Relaxed crystal structures

Sr3Co(CN)3 (P63/m), relaxed in r2SCAN+rVV10:
{"group": "P6_3/m", "cell": {"a": 8.647, "c": 5.365}, "sites": [["Sr", "6h", 0.3718, 0.0651, 0.25], ["Co", "2c", "1/3", "2/3", 0.25], ["C", "6h", 0.1488, 0.6959, 0.25], ["N", "6h", 0.0232, 0.7259, 0.25]]}
